Relaxed point defects in Sr3Mo2O7 (I4/mmm)

Each is one defect in a periodic cell, named by the atoms that it adds and removes. Nearby atoms may have rearranged, and its site needn't be the most stable one. Unless it was free, the lattice is the bulk crystal's, which may come from another functional.

One O vacancy (Mo16O55Sr24), relaxed in r2SCAN:
95
Lattice="7.8403 7.9922 0.0004 7.8403 -7.9922 -0.0004 1.9601 -9.9908 -10.3828" pbc="T T T"
O 8.007 -15.999 -10.366
O 11.596 -15.964 -10.367
O 3.974 -12.009 -10.382
O 7.781 -11.977 -10.381
O 11.816 -12.023 -10.372
O 15.629 -11.966 -10.381
O 7.927 -8.012 -10.381
O 11.67 -7.961 -10.374
Sr 5.878 -9.952 -10.347
Sr 13.733 -9.95 -10.343
Sr 5.879 -6.039 -10.346
Sr 13.73 -6.031 -10.344
O 5.877 -7.994 -8.459
O 13.724 -7.993 -8.458
O 7.936 -14.007 -8.395
Mo 7.842 -11.988 -8.357
Mo 11.758 -11.988 -8.358
O 9.799 -11.935 -8.421
O 3.824 -9.972 -8.402
O 11.774 -9.99 -8.388
Mo 3.708 -7.992 -8.366
Mo 15.894 -7.993 -8.365
O 3.825 -6.015 -8.352
O 7.824 -5.996 -8.382
O 9.799 -4.052 -8.421
Mo 7.842 -3.997 -8.358
Mo 11.758 -3.998 -8.359
O 7.936 -1.977 -8.358
O 5.881 -11.989 -8.319
O 7.825 -9.99 -8.337
Mo 7.848 -7.993 -8.347
O 9.799 -7.992 -8.29
Mo 11.751 -7.991 -8.346
O 11.776 -5.995 -8.331
O 5.881 -3.995 -8.316
Sr 9.809 -10.02 -6.51
Sr 5.844 -9.941 -6.544
Sr 5.858 -6.044 -6.543
Sr 9.794 -5.966 -6.509
Sr 13.755 -6.046 -6.544
Sr 1.957 -5.934 -6.48
Sr 9.806 -2.059 -6.481
Sr 5.899 -1.95 -6.543
O 7.891 -12.039 -6.303
O 3.847 -8.021 -6.345
O 7.758 -7.964 -6.296
O 11.843 -8.026 -6.299
O 3.867 -3.99 -6.305
O 7.893 -3.998 -6.302
O 11.711 -3.943 -6.307
O 7.918 0.025 -6.342
O 9.746 -9.972 -4.082
O 5.773 -5.99 -4.095
O 9.892 -6.014 -4.085
O 13.666 -5.985 -4.093
O 5.952 -2.002 -4.091
O 9.747 -1.969 -4.055
O 13.753 -2.009 -4.091
O 9.877 1.97 -4.054
Sr 7.834 -8.025 -3.873
Sr 11.766 -7.965 -3.869
Sr 3.934 -4.023 -3.868
Sr 7.827 -3.963 -3.872
Sr 11.775 -4.026 -3.87
Sr 15.662 -3.963 -3.869
Sr 7.863 -0.029 -3.866
Sr 11.74 0.024 -3.867
O 7.838 -5.997 -2.143
O 3.921 -1.998 -2.071
O 11.758 -2 -2.055
O 7.841 1.998 -2.083
O 9.801 -7.991 -1.987
Mo 5.89 -5.997 -2.03
Mo 9.788 -5.995 -2.028
O 5.882 -3.997 -2
O 9.798 -3.999 -2.024
O 13.719 -3.996 -2.001
Mo 1.971 -1.996 -2.023
Mo 5.872 -1.998 -2.024
O 7.842 -1.993 -1.957
Mo 9.812 -2.004 -2.007
Mo 13.707 -1.993 -2.023
O 15.679 -2.001 -1.973
O 5.882 0 -2.029
O 9.804 0.002 -1.971
O 13.716 0.001 -2.021
Mo 5.886 1.995 -2.03
Mo 9.797 2.002 -2.012
O 9.801 3.995 -2.032
O 11.76 -5.995 -1.926
O 11.763 2 -1.909
Sr 7.835 -3.963 -0.027
Sr 7.835 0.005 -0.001
Sr 7.832 3.997 -0.004
Sr 7.84 7.958 -0.029
